Relaxed point defects in NbSb2 (C2/m)

Each is one defect in a periodic cell, named by the atoms that it adds and removes. Nearby atoms may have rearranged, and its site needn't be the most stable one. Unless it was free, the lattice is the bulk crystal's, which may come from another functional.

One interstitial O atom (Nb6OSb12), relaxed in PBEsol with the lattice free:
19
Lattice="-4.1818 0 7.3394 -0.9537 -5.4186 -7.3438 0.9537 -5.4187 7.3438" pbc="T T T"
Sb -1.658 -5.419 -3.398
Nb -0.754 -7.225 -1.397
Nb -0.754 -3.612 -1.397
Sb -1.484 -5.419 0.772
Sb -1.384 -8.968 0.873
Sb -1.384 -1.869 0.873
Nb -4.369 -5.419 1.417
Sb -3.44 -7.234 3.404
Sb -3.44 -3.603 3.404
Sb -0.687 -7.254 3.966
Sb -0.687 -3.583 3.966
Sb -2.747 -5.419 6.041
Nb 0.17 -5.419 6.013
Sb -2.741 -8.99 6.581
Sb -2.741 -1.847 6.581
O -2.619 -5.419 8.074
Nb -3.378 -7.167 8.833
Nb -3.378 -3.67 8.833
Sb -2.522 -5.419 10.947
